Relaxed point defects in Ta4Nb2C5 (C2/m)

Each is one defect in a periodic cell, named by the atoms that it adds and removes. Nearby atoms may have rearranged, and its site needn't be the most stable one. Unless it was free, the lattice is the bulk crystal's, which may come from another functional.

One C vacancy (C29Nb12Ta24), relaxed in r2SCAN:
65
Lattice="0 9.441 0 -8.1893 -4.7205 -0.012 -3.6433 0 10.2764" pbc="T T T"
C -5.461 -3.122 -0.003
C -5.461 3.122 -0.003
C 0 3.116 0
C -2.732 4.721 -0.002
C 0 6.325 0
Nb -7.202 0 1.209
Nb -4.483 4.721 1.223
Ta -7.305 -3.066 1.283
Ta -4.587 -1.641 1.268
Nb -1.778 0 1.251
Ta -4.587 1.641 1.268
Ta -7.305 3.066 1.283
Ta -1.851 3.054 1.261
Ta -1.851 6.387 1.261
C -6.382 -1.589 2.547
C -6.382 1.589 2.547
C -0.915 1.576 2.565
C -3.634 3.142 2.564
C -3.634 6.299 2.564
C -0.915 7.865 2.565
Ta -8.155 -1.647 3.861
Nb -5.548 0 3.894
Ta -8.155 1.647 3.861
Ta -2.699 1.634 3.866
Ta -5.424 3.084 3.865
Nb -8.258 4.721 3.863
Nb -2.809 4.721 3.904
Ta -5.424 6.357 3.865
Ta -2.699 7.807 3.866
C -7.278 -3.123 5.132
C -7.283 0 5.127
C -1.822 0 5.138
C -4.555 1.598 5.132
C -7.278 3.123 5.132
C -1.822 3.113 5.138
C -4.55 4.721 5.137
C -1.822 6.328 5.138
C -4.555 7.843 5.132
Ta -9.134 -3.087 6.398
Ta -6.409 -1.637 6.399
Nb -9.024 0 6.36
Nb -3.575 0 6.402
Ta -6.409 1.637 6.399
Ta -9.134 3.087 6.398
Ta -3.677 3.073 6.404
Nb -6.284 4.721 6.371
Ta -3.677 6.368 6.404
C -10.918 -3.144 7.699
C -8.199 -1.579 7.701
C -8.199 1.579 7.701
C -10.918 3.144 7.699
C -5.45 3.131 7.717
C -5.45 6.31 7.717
Ta -9.981 -1.667 9.003
Nb -7.35 0 9.042
Ta -9.981 1.667 9.003
Ta -4.528 1.654 8.982
Ta -7.245 3.079 8.996
Nb -10.055 4.721 9.013
Ta -7.245 6.362 8.996
Ta -4.528 7.787 8.982
Nb -4.631 4.721 9.056
C -9.101 0 10.266
C -6.371 1.598 10.268
C -6.371 7.843 10.268
